Relaxed structures: Pm-3m BaNbO3(100) on Fm-3m Cu(100)

5 cells of BaNbO3(100) on 13 of Cu(100), with [02-1] along [015]; the film is strained by −0.4% and −0.4% in the plane and +0.4% along its normal. The learned potential PET-MAD placed the film on the substrate, for up to three pairs of terminations. DFT then relaxed up to 6 Å on each side of the interface, with the rest of the substrate held and the rest of the film rigid, and the same atoms of each slab alone.

The interface (15 Ba, 91 Cu, 15 Nb and 45 O atoms), relaxed in r2SCAN+rVV10:
166
Lattice="-7.5718 -5.0479 0 5.0479 -7.5718 0 0 0 38.4" pbc="T T F"
Cu -2.524 -10.097 7.658
Cu 0 -10.097 7.658
Cu -5.048 -7.573 7.658
Cu -2.524 -7.573 7.658
Cu 0 -7.573 7.658
Cu 2.524 -7.573 7.658
Cu -5.048 -5.049 7.658
Cu -2.524 -5.049 7.658
Cu 0 -5.049 7.658
Cu 2.524 -5.049 7.658
Cu -2.524 -2.525 7.658
Cu 0 -2.525 7.658
Cu 0 -0.001 7.658
Cu -1.263 -11.359 9.376
Cu -3.787 -8.835 9.376
Cu -1.263 -8.835 9.376
Cu 1.261 -8.835 9.376
Cu -6.31 -6.311 9.376
Cu -3.787 -6.311 9.376
Cu -1.263 -6.311 9.376
Cu 1.261 -6.311 9.376
Cu 3.785 -6.311 9.376
Cu -3.787 -3.787 9.376
Cu -1.263 -3.787 9.376
Cu 1.261 -3.787 9.376
Cu -1.263 -1.263 9.376
Cu -2.523 -10.095 11.153
Cu 0.001 -10.095 11.153
Cu -5.047 -7.571 11.153
Cu -2.523 -7.571 11.153
Cu 0.001 -7.571 11.153
Cu 2.525 -7.571 11.153
Cu -7.571 -5.047 11.153
Cu -5.047 -5.047 11.153
Cu -2.523 -5.047 11.153
Cu 0.001 -5.047 11.153
Cu 2.525 -5.047 11.153
Cu -2.523 -2.523 11.153
Cu 0.001 -2.523 11.153
Cu -1.262 -11.358 12.907
Cu -3.786 -8.834 12.907
Cu -1.262 -8.834 12.907
Cu 1.262 -8.834 12.907
Cu -6.31 -6.31 12.907
Cu -3.786 -6.31 12.907
Cu -1.262 -6.31 12.907
Cu 1.262 -6.31 12.907
Cu 3.786 -6.31 12.907
Cu -3.786 -3.786 12.907
Cu -1.262 -3.786 12.907
Cu 1.262 -3.786 12.907
Cu -1.262 -1.262 12.907
Cu -2.497 -12.599 14.713
Cu -2.507 -10.126 14.71
Cu -0.031 -10.117 14.708
Cu -5.04 -7.55 14.686
Cu -2.537 -7.589 14.683
Cu -0.005 -7.612 14.676
Cu 2.544 -7.583 14.684
Cu 2.563 -5.05 14.677
Cu -5.073 -5.019 14.711
Cu -2.568 -5.04 14.678
Cu 0.001 -5.045 14.651
Cu -2.542 -2.515 14.686
Cu 0.005 -2.48 14.678
Cu -1.268 -6.321 16.356
Cu 1.281 -6.313 16.36
Cu -1.277 -3.782 16.364
Cu 1.263 -3.762 16.368
Cu -3.758 -8.85 16.465
Cu -1.298 -8.882 16.497
Cu 1.244 -8.867 16.462
Cu -6.279 -6.253 16.515
Cu -3.821 -6.288 16.468
Cu 3.827 -6.344 16.509
Cu -3.849 -3.752 16.505
Cu -1.241 -1.233 16.474
Cu -1.274 -11.353 16.712
Cu 0.011 -7.495 18.049
Cu -2.462 -5.055 18.062
Cu -0.011 -5.052 18.105
Cu 2.436 -5.037 18.068
Cu -0.003 -2.599 18.083
Cu -5.041 -7.605 18.18
Cu 2.48 -7.575 18.186
Cu -2.504 -7.527 18.171
Cu -2.487 -2.541 18.167
Cu -2.694 -10.116 18.407
Cu -0.055 -9.93 18.412
Cu -4.911 -4.992 18.422
Cu 0.021 -0.143 18.42
Nb -1.318 -11.313 20.493
O -3.057 -10.235 20.56
O -0.235 -9.582 20.559
O 2.466 -8.776 20.618
Nb 0.728 -7.749 20.556
O -3.852 -7.525 20.618
Nb -2.814 -5.799 20.556
O -4.636 -4.825 20.556
Nb 2.686 -4.212 20.555
Nb -0.859 -2.248 20.555
O 0.127 -0.432 20.557
O -1.076 -6.786 20.721
O 1.71 -6.012 20.717
O -1.847 -3.988 20.717
O 0.947 -3.228 20.712
Ba -2.071 -8.551 22.535
Ba 3.484 -7.008 22.533
Ba -5.629 -6.506 22.533
Ba -3.609 -2.995 22.535
O -1.324 -11.313 22.579
O 0.691 -7.807 22.616
O -2.868 -5.757 22.615
Ba -0.066 -5.001 22.565
O 2.74 -4.247 22.615
O -0.819 -2.2 22.614
Nb -1.326 -11.313 24.618
Nb 0.694 -7.783 24.622
Nb -2.845 -5.761 24.622
Nb 2.716 -4.244 24.622
Nb -0.822 -2.222 24.623
O -3.09 -10.304 24.653
O -0.317 -9.548 24.654
O 2.46 -8.788 24.655
O -3.85 -7.526 24.655
O -1.077 -6.771 24.651
O 1.704 -6.014 24.65
O -4.611 -4.75 24.653
O -1.833 -3.99 24.651
O 0.948 -3.234 24.65
O 0.189 -0.456 24.652
O -1.325 -11.312 26.686
Ba -2.085 -8.537 26.654
O 0.694 -7.778 26.686
Ba 3.468 -7.022 26.654
Ba -5.618 -6.517 26.654
O -2.84 -5.759 26.686
Ba -0.066 -5.003 26.654
O 2.713 -4.245 26.686
Ba -3.599 -2.984 26.654
O -0.821 -2.225 26.686
Nb -1.326 -11.311 28.742
O -3.092 -10.302 28.743
O -0.316 -9.545 28.744
O 2.461 -8.787 28.743
Nb 0.693 -7.777 28.742
O -3.849 -7.526 28.744
O -1.073 -6.768 28.743
O 1.703 -6.012 28.744
Nb -2.841 -5.758 28.742
O -4.606 -4.749 28.743
Nb 2.712 -4.244 28.742
O -1.83 -3.993 28.744
O 0.946 -3.235 28.743
Nb -0.821 -2.225 28.742
O 0.189 -0.459 28.744
Ba -2.081 -8.53 30.688
Ba 3.472 -7.016 30.688
Ba -5.614 -6.511 30.688
Ba -0.061 -4.997 30.688
Ba -3.595 -2.977 30.688
O -1.327 -11.316 30.764
O 0.692 -7.782 30.764
O -2.841 -5.763 30.764
O 2.711 -4.249 30.764
O -0.822 -2.23 30.764

The strained slab of Pm-3m BaNbO3(100) alone (15 Ba, 15 Nb and 45 O atoms), relaxed in r2SCAN+rVV10:
75
Lattice="-7.5718 -5.0479 0 5.0479 -7.5718 0 0 0 24" pbc="T T F"
O -3.101 -10.298 6.914
O -0.325 -9.541 6.914
O 2.452 -8.784 6.914
O -3.858 -7.522 6.914
O -1.082 -6.765 6.914
O 1.695 -6.008 6.914
O -4.615 -4.746 6.914
O -1.839 -3.989 6.914
O 0.938 -3.231 6.914
O 0.18 -0.455 6.914
Nb -1.334 -11.309 6.991
Nb 0.685 -7.775 6.991
Nb -2.849 -5.756 6.991
Nb 2.704 -4.242 6.991
Nb -0.829 -2.222 6.991
O -1.334 -11.309 8.918
Ba -2.091 -8.532 8.867
O 0.685 -7.775 8.918
Ba 3.461 -7.018 8.867
Ba -5.625 -6.513 8.867
O -2.848 -5.756 8.918
Ba -0.072 -4.999 8.867
O 2.704 -4.242 8.918
Ba -3.606 -2.98 8.867
O -0.829 -2.223 8.918
Nb -1.334 -11.309 10.98
O -3.101 -10.3 10.979
O -0.324 -9.542 10.979
O 2.452 -8.785 10.979
Nb 0.685 -7.776 10.98
O -3.858 -7.523 10.979
O -1.081 -6.766 10.979
O 1.695 -6.009 10.979
Nb -2.848 -5.757 10.98
O -4.615 -4.747 10.979
Nb 2.705 -4.242 10.98
O -1.839 -3.99 10.979
O 0.938 -3.233 10.979
Nb -0.829 -2.223 10.98
O 0.181 -0.456 10.979
O -1.333 -11.309 13.031
Ba -2.092 -8.534 12.999
O 0.686 -7.776 13.031
Ba 3.461 -7.02 12.999
Ba -5.625 -6.515 12.999
O -2.847 -5.756 13.031
Ba -0.073 -5 12.999
O 2.706 -4.242 13.031
Ba -3.606 -2.981 12.999
O -0.828 -2.223 13.031
Nb -1.333 -11.308 15.086
O -3.099 -10.299 15.088
O -0.323 -9.543 15.088
O 2.454 -8.785 15.088
Nb 0.686 -7.775 15.086
O -3.857 -7.524 15.088
O -1.08 -6.765 15.088
O 1.696 -6.009 15.088
Nb -2.848 -5.756 15.086
O -4.613 -4.746 15.088
Nb 2.705 -4.241 15.086
O -1.838 -3.99 15.088
O 0.939 -3.232 15.088
Nb -0.829 -2.222 15.086
O 0.182 -0.457 15.088
Ba -2.088 -8.528 17.032
Ba 3.465 -7.013 17.032
Ba -5.621 -6.508 17.032
Ba -0.069 -4.994 17.032
Ba -3.602 -2.975 17.032
O -1.334 -11.313 17.108
O 0.685 -7.78 17.108
O -2.849 -5.761 17.108
O 2.704 -4.246 17.108
O -0.829 -2.227 17.108

The interface (15 Ba, 91 Cu, 15 Nb and 45 O atoms), relaxed in r2SCAN+rVV10:
166
Lattice="-7.5718 -5.0479 0 5.0479 -7.5718 0 0 0 38.4" pbc="T T F"
Cu -2.524 -10.097 7.247
Cu 0 -10.097 7.247
Cu -5.048 -7.573 7.247
Cu -2.524 -7.573 7.247
Cu 0 -7.573 7.247
Cu 2.524 -7.573 7.247
Cu -5.048 -5.049 7.247
Cu -2.524 -5.049 7.247
Cu 0 -5.049 7.247
Cu 2.524 -5.049 7.247
Cu -2.524 -2.525 7.247
Cu 0 -2.525 7.247
Cu 0 -0.001 7.247
Cu -1.263 -11.359 8.965
Cu -3.787 -8.835 8.965
Cu -1.263 -8.835 8.965
Cu 1.261 -8.835 8.965
Cu -6.31 -6.311 8.965
Cu -3.787 -6.311 8.965
Cu -1.263 -6.311 8.965
Cu 1.261 -6.311 8.965
Cu 3.785 -6.311 8.965
Cu -3.787 -3.787 8.965
Cu -1.263 -3.787 8.965
Cu 1.261 -3.787 8.965
Cu -1.263 -1.263 8.965
Cu -2.523 -10.095 10.743
Cu 0.001 -10.095 10.743
Cu -5.047 -7.571 10.743
Cu -2.523 -7.571 10.743
Cu 0.001 -7.571 10.743
Cu 2.525 -7.571 10.743
Cu -7.571 -5.047 10.743
Cu -5.047 -5.047 10.743
Cu -2.523 -5.047 10.743
Cu 0.001 -5.047 10.743
Cu 2.525 -5.047 10.743
Cu -2.523 -2.523 10.743
Cu 0.001 -2.523 10.743
Cu -1.262 -11.358 12.497
Cu -3.786 -8.834 12.497
Cu -1.262 -8.834 12.497
Cu 1.262 -8.834 12.497
Cu -6.31 -6.31 12.497
Cu -3.786 -6.31 12.497
Cu -1.262 -6.31 12.497
Cu 1.262 -6.31 12.497
Cu 3.786 -6.31 12.497
Cu -3.786 -3.786 12.497
Cu -1.262 -3.786 12.497
Cu 1.262 -3.786 12.497
Cu -1.262 -1.262 12.497
Cu -2.523 -10.097 14.267
Cu 0 -10.095 14.268
Cu -5.046 -7.571 14.268
Cu -2.524 -7.571 14.267
Cu 0 -7.572 14.267
Cu 2.525 -7.572 14.267
Cu -5.048 -5.047 14.266
Cu -2.523 -5.046 14.268
Cu 0.001 -5.048 14.267
Cu 2.524 -5.048 14.267
Cu -2.524 -2.525 14.268
Cu 0.001 -2.523 14.266
Cu 0 -0.001 14.269
Cu -1.258 -11.358 16.029
Cu -3.779 -8.838 16.026
Cu -1.266 -8.833 16.031
Cu 1.267 -8.828 16.025
Cu -6.306 -6.308 16.029
Cu -3.788 -6.304 16.029
Cu -1.26 -6.314 16.023
Cu 1.265 -6.312 16.032
Cu 3.782 -6.306 16.027
Cu -3.79 -3.79 16.028
Cu -1.258 -3.781 16.03
Cu 1.257 -3.785 16.024
Cu -1.263 -1.267 16.03
Cu -2.522 -12.617 17.718
Cu 0.008 -10.096 17.734
Cu -5.049 -7.573 17.726
Cu -2.525 -5.053 17.742
Cu -2.52 -10.102 17.788
Cu -2.524 -7.575 17.769
Cu 0.005 -7.574 17.766
Cu 2.533 -7.565 17.783
Cu -5.049 -5.051 17.822
Cu -0.007 -5.048 17.754
Cu 2.521 -5.036 17.759
Cu -2.527 -2.523 17.759
Cu 0.001 -2.519 17.799
Ba -0.733 -9.449 20.78
Ba -4.27 -7.435 20.78
Ba 1.281 -5.927 20.776
Ba -2.246 -3.903 20.784
Ba -0.237 -0.366 20.787
O -3.506 -10.209 21.049
O -5.026 -4.67 21.046
O 0.513 -3.137 21.048
O 2.048 -8.692 21.051
O -1.495 -6.688 21.052
Nb -3.512 -10.211 22.934
Nb 2.041 -8.697 22.936
Nb -1.494 -6.68 22.937
Nb -5.027 -4.66 22.933
Nb 0.525 -3.145 22.934
O -1.745 -11.222 23.001
O -2.502 -8.446 23.01
O 0.274 -7.688 23.005
O 3.051 -6.93 23.004
O -6.036 -6.427 23.005
O -3.26 -5.669 23.003
O -0.483 -4.913 23.001
O 2.291 -4.154 22.997
O -4.016 -2.893 22.997
O -1.242 -2.135 23.009
O -3.513 -10.212 25.029
Ba -0.736 -9.457 25.025
O 2.039 -8.698 25.029
Ba -4.27 -7.436 25.026
O -1.492 -6.678 25.03
Ba 1.284 -5.921 25.025
O -5.026 -4.659 25.028
Ba -2.25 -3.903 25.026
O 0.527 -3.147 25.029
Ba -0.23 -0.369 25.026
O -1.746 -11.223 27.077
Nb -3.512 -10.213 27.072
Nb 2.041 -8.698 27.072
O -2.502 -8.447 27.078
O 0.273 -7.689 27.077
O 3.051 -6.932 27.078
Nb -1.493 -6.679 27.072
O -6.035 -6.427 27.078
O -3.26 -5.67 27.077
O -0.482 -4.913 27.078
Nb -5.026 -4.66 27.072
O 2.292 -4.155 27.077
Nb 0.526 -3.145 27.072
O -4.016 -2.894 27.078
O -1.241 -2.136 27.077
O -3.513 -10.214 29.139
O 2.039 -8.7 29.139
O -1.494 -6.681 29.139
O -5.028 -4.662 29.139
O 0.525 -3.147 29.139
Ba -0.74 -9.454 29.177
Ba -4.273 -7.435 29.177
Ba 1.279 -5.921 29.177
Ba -2.254 -3.902 29.177
Ba -0.235 -0.368 29.177
Nb -3.515 -10.208 31.082
Nb 2.038 -8.694 31.082
Nb -1.496 -6.675 31.082
Nb -5.029 -4.655 31.082
Nb 0.523 -3.141 31.082
O -1.748 -11.22 31.151
O -2.506 -8.445 31.153
O 0.271 -7.687 31.151
O 3.047 -6.93 31.153
O -6.04 -6.425 31.153
O -3.263 -5.668 31.151
O -0.487 -4.911 31.153
O 2.29 -4.153 31.151
O -4.02 -2.892 31.153
O -1.244 -2.134 31.151

The strained slab of Pm-3m BaNbO3(100) alone (15 Ba, 15 Nb and 45 O atoms), relaxed in r2SCAN+rVV10:
75
Lattice="-7.5718 -5.0479 0 5.0479 -7.5718 0 0 0 24" pbc="T T F"
O -3.508 -10.216 6.941
Ba -0.732 -9.454 6.94
O 2.044 -8.701 6.941
Ba -4.266 -7.435 6.94
O -1.489 -6.682 6.941
Ba 1.287 -5.921 6.94
O -5.024 -4.663 6.941
Ba -2.246 -3.901 6.94
O 0.53 -3.148 6.941
Ba -0.227 -0.368 6.94
O -1.742 -11.223 8.92
Nb -3.509 -10.213 8.915
Nb 2.044 -8.699 8.915
O -2.499 -8.447 8.919
O 0.277 -7.689 8.919
O 3.054 -6.932 8.919
Nb -1.489 -6.68 8.915
O -6.033 -6.428 8.919
O -3.256 -5.67 8.919
O -0.48 -4.913 8.919
Nb -5.023 -4.66 8.915
O 2.297 -4.156 8.919
Nb 0.53 -3.146 8.915
O -4.013 -2.894 8.919
O -1.237 -2.137 8.919
O -3.509 -10.213 10.963
Ba -0.732 -9.456 11.036
O 2.044 -8.699 10.963
Ba -4.266 -7.437 11.036
O -1.489 -6.68 10.963
Ba 1.287 -5.923 11.036
O -5.023 -4.661 10.963
Ba -2.246 -3.904 11.036
O 0.53 -3.146 10.963
Ba -0.227 -0.37 11.036
O -1.742 -11.223 13.03
Nb -3.508 -10.213 13.024
Nb 2.044 -8.699 13.024
O -2.498 -8.447 13.031
O 0.277 -7.69 13.03
O 3.055 -6.933 13.031
Nb -1.489 -6.68 13.024
O -6.031 -6.428 13.031
O -3.256 -5.671 13.03
O -0.479 -4.914 13.031
Nb -5.023 -4.661 13.024
O 2.296 -4.156 13.03
Nb 0.53 -3.146 13.024
O -4.012 -2.895 13.031
O -1.237 -2.137 13.03
O -3.51 -10.215 15.092
Ba -0.736 -9.455 15.13
O 2.043 -8.701 15.092
Ba -4.27 -7.436 15.13
O -1.49 -6.682 15.092
Ba 1.283 -5.922 15.13
O -5.024 -4.662 15.092
Ba -2.25 -3.903 15.13
O 0.529 -3.148 15.092
Ba -0.231 -0.369 15.13
Nb -3.511 -10.209 17.034
Nb 2.042 -8.695 17.034
Nb -1.492 -6.675 17.034
Nb -5.025 -4.656 17.034
Nb 0.527 -3.142 17.034
O -1.745 -11.221 17.103
O -2.502 -8.445 17.106
O 0.274 -7.688 17.103
O 3.05 -6.931 17.106
O -6.036 -6.426 17.106
O -3.259 -5.669 17.103
O -0.483 -4.912 17.106
O 2.293 -4.154 17.103
O -4.017 -2.893 17.106
O -1.24 -2.135 17.103
